Relaxed point defects in CaHf2SiO7 (Cmcm)

Each is one defect in a periodic cell, named by the atoms that it adds and removes. Nearby atoms may have rearranged, and its site needn't be the most stable one. Unless it was free, the lattice is the bulk crystal's, which may come from another functional.

One interstitial Cl atom (Ca8ClHf16O56Si8, charge -1), loosely relaxed in r2SCAN:
89
Lattice="-7.1492 0 6.8457 -7.1492 0 -6.8457 0 -9.7057 6.8457" pbc="T T T"
Cl -5.724 -0.026 -5.15
O -7.328 -1.821 -5.143
Ca -7.513 -0.048 -3.454
O -9.479 -1.28 -3.24
O -4.658 -1.282 -3.145
O -7.139 -1.536 -1.802
O -7.152 -4.302 -1.717
Hf -8.783 -2.695 -1.717
Hf -5.443 -2.586 -1.737
O -11.802 -1.284 -0.302
O -9.302 -1.236 -0.273
O -8.447 -6.058 -0.216
O -5.834 -6.077 -0.203
O -2.334 -1.282 -0.202
O -4.899 -1.216 -0.227
Si -10.569 -0.001 -0.052
Si -7.133 -4.832 0.002
Ca -0.377 -0.049 0.01
O -8.442 -3.595 0.196
O -5.859 -3.578 0.18
O -7.242 -7.958 1.71
Hf -5.43 -7.142 1.704
Hf -8.849 -6.935 1.701
O -3.516 -6.313 1.702
O -10.788 -6.247 1.702
O -7.155 -5.323 1.702
O -3.674 -3.428 1.702
O -10.715 -3.301 1.7
Hf -12.451 -2.299 1.702
Hf -2.027 -2.318 1.704
Hf -9.049 -2.18 1.702
Hf -5.266 -2.214 1.702
O -7.137 -1.435 1.701
O -3.625 -0.578 1.702
O -10.388 -0.485 1.701
O -9.459 -8.447 3.148
O -1.361 -3.692 3.227
O -13.002 -3.631 3.217
O -8.446 -3.596 3.208
O -5.862 -3.575 3.223
O -4.597 -8.295 3.314
Ca -3.613 -4.9 3.432
Si -0.017 -4.871 3.436
Ca -10.764 -4.817 3.413
Si -7.132 -4.831 3.402
Si -10.574 -0.002 3.455
O -13.013 -6.094 3.628
O -8.448 -6.056 3.618
O -5.833 -6.074 3.609
O -1.277 -6.122 3.645
O -4.896 -1.216 3.631
O -9.303 -1.237 3.677
O -7.132 -8.265 5.041
O -10.629 -9.151 5.079
Hf -12.36 -7.504 5.133
Hf -9.047 -7.472 5.101
Hf -5.212 -7.505 5.117
Hf -1.898 -7.472 5.145
O -10.71 -6.366 5.064
O -7.154 -4.302 5.121
O -10.706 -3.416 5.145
O -3.556 -3.418 5.105
Hf -8.782 -2.694 5.122
Hf -5.44 -2.583 5.141
O -3.483 -9.153 5.169
O -3.562 -6.368 5.184
O -7.139 -1.536 5.207
O -8.426 -6.122 6.605
O -5.863 -6.094 6.621
Ca -7.139 -9.703 6.8
Si -3.596 -9.701 6.849
Ca -10.764 -4.899 6.818
Si -7.167 -4.871 6.813
Ca -3.626 -4.819 6.835
O -11.736 -8.288 6.935
O -9.275 -8.47 6.984
O -4.881 -8.458 7.04
O -8.51 -3.692 7.023
O -5.852 -3.631 7.032
O -2.31 -8.447 7.101
O -7.125 -8.201 8.548
Hf -8.773 -7.068 8.547
Hf -5.509 -7.049 8.549
O -7.164 -5.425 8.547
O -9.281 -8.469 10.109
O -4.882 -8.459 10.056
Si -3.593 -9.7 10.246
Ca -7.14 -9.705 10.294
O -7.132 -8.266 12.054

One interstitial Cl atom (Ca8ClHf16O56Si8, charge +1), loosely relaxed in r2SCAN:
89
Lattice="-7.1492 0 6.8457 -7.1492 0 -6.8457 0 -9.7057 6.8457" pbc="T T T"
O -7.183 -1.451 -5.117
Si -7.132 -4.81 -3.408
Ca -7.164 -0.013 -3.401
Si -3.625 -0.019 -3.419
O -9.419 -1.229 -3.212
O -4.947 -1.219 -3.155
O -7.125 -4.292 -1.704
Hf -5.514 -2.677 -1.711
Hf -8.882 -2.607 -1.717
O -7.181 -1.531 -1.618
O -9.841 -1.426 -0.377
O -8.408 -6.105 -0.228
O -5.821 -6.084 -0.217
O -4.743 -1.296 -0.213
O -12.279 -1.222 -0.245
O -2.217 -1.238 -0.222
Si -10.971 -0.125 -0.065
Si -7.136 -4.859 -0.012
Ca -10.701 -4.845 -0.024
O -8.467 -3.633 0.21
O -5.855 -3.617 0.229
Cl -8.492 -0.083 1.131
O -7.117 -8.199 1.724
Hf -8.756 -7.062 1.685
Hf -5.474 -7.073 1.692
O -10.631 -6.27 1.71
O -3.544 -6.328 1.696
O -7.149 -5.432 1.708
O -10.796 -3.372 1.722
O -3.555 -3.359 1.712
Hf -9.135 -2.336 1.698
Hf -5.189 -2.258 1.728
Hf -12.448 -2.213 1.725
Hf -1.907 -2.222 1.713
O -7.098 -1.503 1.705
O -10.954 -0.612 1.688
O -3.524 -0.56 1.707
O -9.397 -8.464 3.219
O -4.86 -8.443 3.217
O -8.478 -3.654 3.187
O -13.024 -3.579 3.224
O -5.875 -3.617 3.181
O -1.31 -3.604 3.221
Si -10.709 -9.697 3.419
Ca -10.709 -4.865 3.443
Si -7.139 -4.856 3.409
Ca -3.579 -4.862 3.408
O -8.407 -6.121 3.649
O -5.822 -6.074 3.623
O -12.945 -6.042 3.63
O -9.514 -1.273 3.594
O -4.861 -1.236 3.624
O -1.255 -6.065 3.659
O -7.192 -1.533 5.03
O -10.745 -9.128 5.145
O -3.555 -9.148 5.134
Hf -12.366 -7.473 5.118
Hf -9 -7.47 5.076
Hf -1.885 -7.518 5.131
Hf -5.184 -7.422 5.091
O -3.521 -6.365 5.124
O -7.161 -4.303 5.115
O -10.745 -3.407 5.13
O -3.645 -3.448 5.081
Hf -5.54 -2.675 5.114
Hf -8.834 -2.635 5.112
O -7.103 -8.233 5.162
O -10.673 -6.398 5.153
O -5.819 -6.06 6.628
Ca -6.488 -9.689 6.705
O -8.429 -6.144 6.661
Si -3.471 -9.704 6.844
Ca -10.707 -4.861 6.839
Si -7.148 -4.843 6.845
Ca -7.185 -0.018 6.819
O -12.06 -8.463 7.025
O -2.192 -8.478 7.042
O -8.469 -3.63 7.033
O -5.885 -3.598 7.043
O -4.722 -8.401 7.07
O -9.545 -8.623 7.244
O -7.051 -7.993 8.564
Hf -5.407 -6.979 8.557
O -7.144 -5.343 8.567
Hf -8.74 -6.942 8.665
O -4.834 -8.445 10.035
O -9.433 -8.425 10.072
Ca -7.037 -9.672 10.241
O -7.118 -8.24 11.954

One interstitial Cl atom (Ca8ClHf16O56Si8, charge +3), loosely relaxed in r2SCAN:
89
Lattice="-7.1492 0 6.8457 -7.1492 0 -6.8457 0 -9.7057 6.8457" pbc="T T T"
O -7.186 -1.45 -5.011
O -4.745 -1.097 -3.307
Ca -7.88 -0.044 -3.255
O -9.615 -1.331 -3.211
O -7.156 -1.552 -1.792
O -7.174 -4.301 -1.72
Hf -8.842 -2.687 -1.719
Hf -5.549 -2.715 -1.636
O -5.878 -6.058 -0.263
O -9.404 -1.234 -0.288
O -4.888 -1.248 -0.266
O -8.458 -6.102 -0.205
O -2.276 -1.269 -0.2
O -11.999 -1.238 -0.147
Ca -10.675 -4.882 -0.015
Si -7.194 -4.849 -0.024
Ca -7.127 -0.001 -0.043
Si -3.562 -0.023 -0.026
Ca -0.021 -0.019 0.021
O -8.47 -3.629 0.192
O -5.883 -3.618 0.197
Hf -5.5 -6.878 1.569
Hf -12.461 -2.402 1.572
Hf -8.836 -7.084 1.724
O -10.704 -6.322 1.702
O -3.568 -6.309 1.685
O -7.146 -5.413 1.68
O -3.612 -3.353 1.688
O -10.726 -3.312 1.691
Hf -1.974 -2.259 1.694
Hf -9.032 -2.221 1.659
Hf -5.254 -2.204 1.689
O -7.147 -1.453 1.674
O -3.643 -0.574 1.693
O -10.439 -0.483 1.723
O -7.046 -8.217 1.859
Cl -5.649 -9.636 2.691
O -4.68 -8.439 3.098
O -9.571 -8.432 3.17
O -13.003 -3.602 3.217
O -8.444 -3.628 3.189
O -5.86 -3.615 3.192
O -1.313 -3.628 3.191
Si -7.157 -4.855 3.402
Ca -3.569 -4.868 3.417
Si -0.014 -4.86 3.416
Ca -10.723 -4.831 3.408
Si -10.297 -0.014 3.427
Ca -7.089 -0.002 3.417
Si -3.7 -0.01 3.406
O -13.003 -6.092 3.618
O -8.444 -6.098 3.62
O -5.838 -6.101 3.592
O -1.292 -6.091 3.628
O -4.965 -1.23 3.618
O -9.271 -1.282 3.652
O -3.456 -9.18 5.074
O -10.774 -9.144 5.123
O -7.163 -8.239 5.067
Hf -12.387 -7.51 5.12
O -3.577 -6.413 5.109
O -10.75 -6.346 5.126
O -7.155 -4.307 5.123
O -3.599 -3.424 5.143
O -10.741 -3.326 5.093
Hf -8.765 -2.688 5.141
Hf -5.489 -2.646 5.071
Hf -1.878 -7.474 5.162
Hf -9.096 -7.422 5.152
Hf -5.3 -7.399 5.218
O -7.137 -1.542 5.182
O -8.457 -6.07 6.608
O -5.866 -6.09 6.622
Si -10.677 -9.687 6.842
Si -7.182 -4.867 6.826
Ca -10.671 -4.822 6.811
O -4.839 -8.463 7.007
O -9.403 -8.425 7.01
O -5.875 -3.663 7.026
O -2.238 -8.494 7.088
O -12.005 -8.42 7.079
O -8.445 -3.624 7.064
O -7.131 -8.171 8.499
Hf -8.76 -7.033 8.532
O -7.15 -5.414 8.536
Hf -5.488 -7.066 8.58
O -4.945 -8.479 10.047
O -9.258 -8.436 10.064
O -7.134 -8.258 12.009

One interstitial Cl atom (Ca8ClHf16O56Si8, atomic moments summing to 0.9 μB), loosely relaxed in r2SCAN:
89
Lattice="-7.1492 0 6.8457 -7.1492 0 -6.8457 0 -9.7057 6.8457" pbc="T T T"
O -7.156 -1.44 -5.132
Si -7.143 -4.816 -3.427
Ca -7.145 -0.002 -3.402
Si -3.655 -0.009 -3.415
O -9.402 -1.22 -3.218
O -4.951 -1.23 -3.17
O -7.12 -4.3 -1.717
Hf -5.506 -2.685 -1.726
Hf -8.868 -2.583 -1.712
O -7.157 -1.535 -1.637
O -9.726 -1.337 -0.361
O -12.191 -1.227 -0.258
O -8.413 -6.105 -0.228
O -5.837 -6.1 -0.234
O -4.778 -1.284 -0.21
O -2.23 -1.229 -0.229
Si -10.898 -0.04 -0.058
Ca -6.643 -0.022 -0.063
Si -7.123 -4.872 -0.027
Ca -10.692 -4.844 -0.021
O -5.809 -3.653 0.202
O -8.442 -3.641 0.198
Cl -8.524 -0.107 1.452
O -7.143 -8.202 1.715
Hf -8.767 -7.057 1.701
Hf -5.495 -7.074 1.695
O -10.647 -6.267 1.704
O -3.594 -6.306 1.704
O -7.128 -5.434 1.704
O -3.492 -3.4 1.707
O -10.758 -3.346 1.71
Hf -9.043 -2.365 1.706
Hf -5.125 -2.294 1.715
Hf -12.407 -2.188 1.707
Hf -1.876 -2.217 1.706
O -3.517 -0.574 1.701
O -10.993 -0.53 1.69
O -7.003 -1.712 1.768
O -9.407 -8.461 3.218
O -4.93 -8.456 3.239
O -8.45 -3.66 3.205
O -5.807 -3.668 3.208
O -13.004 -3.589 3.209
O -1.285 -3.584 3.221
Si -10.702 -9.698 3.406
Ca -10.697 -4.853 3.429
Si -7.124 -4.878 3.428
Ca -3.568 -4.878 3.427
Ca -6.888 -0.01 3.404
O -12.969 -6.052 3.617
O -8.411 -6.116 3.641
O -5.841 -6.105 3.64
O -1.286 -6.066 3.628
O -9.559 -1.283 3.645
O -4.83 -1.257 3.615
O -7.164 -1.533 5.045
O -10.79 -9.132 5.102
O -3.594 -9.148 5.144
Hf -12.379 -7.471 5.106
Hf -9.049 -7.509 5.128
Hf -5.214 -7.457 5.118
Hf -1.906 -7.519 5.115
O -10.699 -6.384 5.11
O -7.141 -4.3 5.122
O -10.734 -3.411 5.133
O -3.608 -3.431 5.101
Hf -5.517 -2.68 5.124
Hf -8.834 -2.61 5.112
O -7.131 -8.254 5.186
O -3.55 -6.375 5.15
O -8.441 -6.091 6.642
O -5.829 -6.061 6.63
Si -3.506 -9.704 6.841
Ca -10.707 -4.878 6.824
Si -7.147 -4.832 6.841
Ca -7.153 -0.003 6.812
O -12.127 -8.463 6.999
O -2.229 -8.469 7.039
O -9.644 -8.379 7.036
O -8.436 -3.594 7.029
O -5.857 -3.599 7.043
O -4.787 -8.434 7.079
Hf -5.429 -6.969 8.547
O -7.067 -7.981 8.56
Hf -8.792 -6.989 8.592
O -7.153 -5.338 8.553
O -4.841 -8.453 10.003
O -9.547 -8.369 10.093
O -7.135 -8.25 11.92

One interstitial Cl atom (Ca8ClHf16O56Si8, charge +2, atomic moments summing to 0.9 μB), loosely relaxed in r2SCAN:
89
Lattice="-7.1492 0 6.8457 -7.1492 0 -6.8457 0 -9.7057 6.8457" pbc="T T T"
O -7.179 -1.454 -5.054
Cl -5.754 -0.042 -4.387
O -9.584 -1.305 -3.212
O -4.501 -1.377 -3.137
O -7.126 -1.534 -1.812
O -7.16 -4.289 -1.728
Hf -8.806 -2.675 -1.724
Hf -5.49 -2.675 -1.671
O -5.885 -6.064 -0.253
O -9.37 -1.222 -0.285
O -8.484 -6.061 -0.218
O -11.961 -1.258 -0.174
O -4.875 -1.243 -0.242
O -2.273 -1.246 -0.206
Si -7.174 -4.828 -0.024
Si -10.675 -0.002 -0.01
Ca -7.127 -0.004 -0.037
Si -3.575 -0.001 -0.014
O -8.436 -3.596 0.184
O -5.853 -3.612 0.198
Hf -5.533 -6.919 1.585
Hf -12.343 -2.356 1.642
O -7.191 -8.069 1.724
Hf -8.87 -7.018 1.704
O -10.772 -6.287 1.695
O -3.591 -6.315 1.697
O -7.154 -5.371 1.685
O -10.668 -3.357 1.679
O -3.592 -3.348 1.695
Hf -1.96 -2.251 1.689
Hf -8.998 -2.219 1.672
Hf -5.243 -2.21 1.695
O -7.124 -1.448 1.678
O -10.48 -0.576 1.718
O -3.628 -0.564 1.7
O -4.696 -8.558 3.051
O -9.583 -8.402 3.185
O -12.985 -3.616 3.197
O -8.422 -3.606 3.205
O -5.837 -3.626 3.209
O -1.298 -3.615 3.185
Ca -3.576 -4.863 3.414
Ca -10.733 -4.841 3.421
Si -7.15 -4.849 3.406
Si -10.41 -0.065 3.449
Ca -7.105 -0.004 3.425
Ca -7.857 -9.698 3.579
O -13.021 -6.097 3.629
O -8.466 -6.071 3.624
O -5.856 -6.133 3.59
O -1.309 -6.081 3.626
O -4.946 -1.235 3.626
O -9.21 -1.242 3.656
O -10.761 -9.139 5.124
O -3.515 -9.15 5.1
O -7.184 -8.227 5.088
Hf -12.403 -7.508 5.121
Hf -1.907 -7.473 5.148
O -3.602 -6.406 5.098
O -10.767 -6.348 5.134
O -7.137 -4.301 5.134
O -10.693 -3.381 5.135
O -3.568 -3.411 5.129
Hf -8.748 -2.677 5.144
Hf -5.472 -2.643 5.111
Hf -9.109 -7.413 5.163
Hf -5.292 -7.448 5.188
O -7.114 -1.532 5.203
O -8.466 -6.063 6.624
O -5.877 -6.107 6.607
Si -7.159 -4.857 6.838
Ca -3.555 -4.877 6.811
Ca -10.684 -4.838 6.833
Ca -0.055 -9.697 6.86
O -4.881 -8.466 7.023
O -9.427 -8.433 7.031
O -2.288 -8.459 7.069
O -12.017 -8.437 7.063
O -8.423 -3.61 7.072
O -5.837 -3.647 7.055
O -7.161 -8.183 8.514
O -7.142 -5.425 8.541
Hf -8.798 -7.051 8.551
Hf -5.516 -7.06 8.567
O -9.325 -8.45 10.071
O -4.958 -8.475 10.052
Si -3.692 -9.703 10.256
Si -7.157 -4.854 10.26
O -7.158 -8.247 12.002
